Relaxed structures: Pnnm FeP2(101) on F-43m CdS(100)

1 cell of FeP2(101) on 2 of CdS(100), with [010] along [001]; the film is strained by +4.4% and +4.3% in the plane and −1.5% along its normal. The learned potential PET-MAD placed the film on the substrate, for up to three pairs of terminations. DFT then relaxed up to 6 Å on each side of the interface, with the rest of the substrate held and the rest of the film rigid, and the same atoms of each slab alone.

The strained slab of Pnnm FeP2(101) alone (20 Fe and 40 P atoms), relaxed in r2SCAN+rVV10:
60
Lattice="4.1451 4.1451 0 -4.1451 4.1451 0 0 0 34.56" pbc="T T F"
P 0.681 4.508 6.498
P -2.302 5.669 6.498
Fe 2.683 3.533 6.798
Fe -1.328 3.667 6.798
P -0.415 1.54 7.006
P 0.665 6.766 7.006
P 1.667 3.597 8.71
P -1.391 4.683 8.71
Fe -0.398 2.586 9.076
Fe -0.382 6.749 9.077
P -3.567 4.687 9.476
P 1.662 5.773 9.475
P -0.43 3.692 11.033
P -1.488 6.781 11.034
Fe 0.561 1.643 11.436
Fe 0.562 5.787 11.437
P -2.586 3.719 11.832
P 2.627 4.795 11.83
P 0.528 2.744 13.375
P -0.538 5.817 13.377
Fe -2.618 4.823 13.773
Fe 1.528 4.821 13.775
P -1.62 2.753 14.169
P 3.592 3.829 14.168
P 1.493 1.778 15.713
P 0.427 4.851 15.715
Fe -1.652 3.857 16.111
Fe 2.494 3.855 16.112
P -0.654 1.788 16.507
P 0.413 7.008 16.506
P 1.393 3.885 18.052
P -1.686 4.958 18.051
Fe -0.687 2.891 18.449
Fe -0.685 7.034 18.45
P 0.312 0.822 18.845
P 1.379 6.042 18.843
P 2.359 2.92 20.39
P -0.72 3.992 20.389
Fe 0.279 1.925 20.786
Fe 0.28 6.069 20.788
P -2.868 4.001 21.182
P 2.345 5.077 21.181
P 0.246 3.026 22.726
P -0.82 6.099 22.728
Fe -2.9 5.104 23.124
Fe 1.246 5.103 23.125
P -1.902 3.035 23.52
P 3.311 4.111 23.519
P 1.202 2.098 25.053
P 0.108 5.149 25.054
Fe -1.97 4.193 25.43
Fe 2.159 4.179 25.43
P -0.975 2.119 25.803
P 0.086 7.33 25.8
P 1.059 4.21 27.525
P -1.998 5.3 27.522
Fe -1.072 3.184 27.671
Fe 3.176 3.286 27.672
P -0.121 1.176 27.986
P 1.038 6.482 27.986

The interface (16 Cd, 20 Fe, 40 P and 16 S atoms), relaxed in r2SCAN+rVV10:
92
Lattice="4.1451 4.1451 0 -4.1451 4.1451 0 0 0 57.6" pbc="T T F"
Cd 0.002 8.282 6.631
S -1.817 4.143 6.832
S 1.823 4.144 6.835
Cd -2.072 2.071 8.325
Cd -2.072 6.214 8.322
S 0.001 2.061 9.807
S 0 6.23 9.807
Cd 0 0 11.257
Cd 0 4.145 11.257
S -2.072 4.145 12.723
S 2.072 4.145 12.723
Cd -2.072 2.072 14.188
Cd 2.073 2.073 14.188
S 0 2.072 15.654
S 0 6.218 15.654
Cd 0 0 17.119
Cd 0 4.145 17.119
S -2.072 4.145 18.585
S 2.072 4.145 18.585
Cd -2.072 2.072 20.05
Cd 2.072 2.072 20.05
S 0 2.072 21.516
S 0 6.218 21.516
Cd 0 0 22.981
Cd 0 4.145 22.981
S 2.058 4.198 24.419
S -2.061 4.115 24.455
Cd 2.029 2.133 25.833
Cd 2.046 6.171 26.005
S 0.077 1.735 27.361
S -0.076 6.442 27.372
Cd -0.599 4.1 27.644
P -2.198 3.443 29.514
P 3.155 4.48 29.748
Fe -0.082 2.329 29.84
Fe -0.079 6.599 29.8
P 0.892 4.506 30.136
P -2.188 5.586 30.158
P -1.227 2.537 31.695
P -0.158 7.688 31.799
Fe 0.828 5.638 32.125
Fe 0.857 1.502 32.176
P -1.249 4.672 32.526
P 1.811 3.546 32.576
P -0.25 1.522 34.096
P 0.838 6.715 34.115
Fe -2.333 4.666 34.499
Fe 1.81 4.668 34.498
P -0.269 3.674 34.892
P -1.336 6.743 34.894
P -3.434 4.696 36.439
P 1.777 5.768 36.437
Fe -1.368 3.7 36.837
Fe 2.776 3.702 36.835
P 0.697 2.708 37.23
P -0.371 5.778 37.231
P -2.469 3.73 38.777
P 2.743 4.803 38.775
Fe -0.402 2.734 39.174
Fe -0.403 6.881 39.173
P 1.662 1.742 39.568
P 0.595 4.812 39.569
P -1.503 2.764 41.114
P 3.708 3.837 41.113
Fe 0.564 1.768 41.512
Fe 0.563 5.915 41.511
P 1.561 3.846 41.907
P -1.517 4.921 41.905
P -0.537 1.799 43.452
P 0.529 7.016 43.45
Fe -2.615 4.948 43.85
Fe 1.528 4.949 43.848
P 2.527 2.88 44.245
P -0.551 3.956 44.243
P 0.429 0.833 45.79
P 1.495 6.05 45.788
Fe -1.649 3.982 46.187
Fe 2.494 3.984 46.186
P 0.415 2.99 46.581
P -0.652 6.059 46.582
P -2.787 4.028 48.116
P 2.452 5.123 48.115
Fe -0.737 3.058 48.492
Fe -0.721 7.217 48.492
P 1.336 2.064 48.862
P 0.275 5.143 48.865
P -1.837 3.089 50.587
P 3.396 4.179 50.584
Fe 0.28 2.166 50.734
Fe 0.177 6.208 50.733
P 1.128 4.201 51.049
P -1.857 5.361 51.049
